Relaxed structures: R-3m Sr3P2O8(0001) on Fm-3m K2Se(111)

1 cell of Sr3P2O8(0001) on 1 of K2Se(111), with [11-20] along [10-1]; the film is strained by +0.7% and +0.7% in the plane and −0.1% along its normal. The learned potential PET-MAD placed the film on the substrate, for up to three pairs of terminations. DFT then relaxed up to 6 Å on each side of the interface, with the rest of the substrate held and the rest of the film rigid, and the same atoms of each slab alone.

The interface (10 K, 24 O, 6 P, 5 Se and 9 Sr atoms), relaxed in r2SCAN+rVV10:
54
Lattice="5.3996 0 0 -2.6998 4.6761 0 0 0 53.76" pbc="T T F"
K 2.698 1.564 7.088
Se 0 3.121 8.164
K 0.005 0.008 9.295
K 0 3.117 11.483
Se 0 0 12.585
K 2.7 1.559 13.687
K 0 0 15.891
Se 2.7 1.559 16.994
K 0 3.117 18.096
K 2.7 1.559 20.3
Se 0 3.117 21.402
K -2.697 4.674 22.461
K 0.013 3.102 24.713
Se -2.685 4.66 25.728
K 2.717 1.541 26.996
Sr -2.678 4.656 28.776
O -1.234 2.372 29.177
O 1.278 2.372 29.184
O 0.022 4.547 29.177
P 0.021 3.097 29.715
O -2.683 4.659 31.132
Sr 2.727 1.535 31.154
O 0.016 3.101 31.252
P -2.679 4.656 32.661
O 1.297 0.694 33.17
O 4.166 0.726 33.175
O 2.703 3.194 33.17
Sr 0.023 3.097 33.69
Sr 2.723 1.538 35.241
O 0.089 1.438 35.78
O -1.448 3.87 35.78
O 1.426 3.985 35.784
P -2.677 4.657 36.302
O 2.726 1.537 37.671
Sr 0.021 3.097 37.751
O -2.673 4.657 37.831
P 2.723 1.539 39.2
O 2.659 0.081 39.722
O 4.017 2.214 39.722
O 1.491 2.323 39.718
Sr -2.677 4.656 40.261
Sr 0.023 3.097 41.812
O 1.446 0.827 42.335
O 3.975 0.789 42.33
O 2.742 2.999 42.336
P 2.723 1.538 42.838
O 0.027 3.087 44.227
O 2.726 1.534 44.371
Sr -2.682 4.661 44.368
P 0.022 3.096 45.769
O -0.021 1.65 46.309
O 1.294 3.788 46.303
O -1.212 3.858 46.296
Sr 2.722 1.537 46.668

The strained slab of R-3m Sr3P2O8(0001) alone (24 O, 6 P and 9 Sr atoms), relaxed in r2SCAN+rVV10:
39
Lattice="5.3996 0 0 -2.6998 4.6761 0 0 0 32" pbc="T T F"
Sr -2.673 4.655 7.083
O -1.225 2.37 7.43
O 1.283 2.376 7.449
O 0.024 4.545 7.44
P 0.024 3.097 7.976
Sr 2.738 1.539 9.388
O 2.711 4.655 9.376
O 0.008 3.096 9.516
P -2.677 4.655 10.911
O 1.298 0.695 11.408
O 4.167 0.724 11.419
O 2.707 3.194 11.414
Sr 0.025 3.097 11.939
Sr 2.725 1.538 13.49
O 0.091 1.438 14.03
O -1.446 3.869 14.03
O 1.428 3.985 14.033
P -2.675 4.656 14.552
O 2.728 1.537 15.921
Sr 0.023 3.097 16
O -2.671 4.656 16.081
P 2.725 1.539 17.45
O 2.662 0.08 17.971
O 4.019 2.214 17.971
O 1.493 2.323 17.968
Sr -2.675 4.655 18.511
Sr 0.025 3.097 20.062
O 1.448 0.827 20.584
O 3.978 0.789 20.579
O 2.744 2.999 20.585
P 2.725 1.537 21.088
O 0.029 3.087 22.476
O 2.728 1.534 22.621
Sr -2.679 4.66 22.618
P 0.024 3.095 24.018
O -1.21 3.858 24.545
O -0.019 1.65 24.558
O 1.296 3.788 24.552
Sr 2.724 1.537 24.917
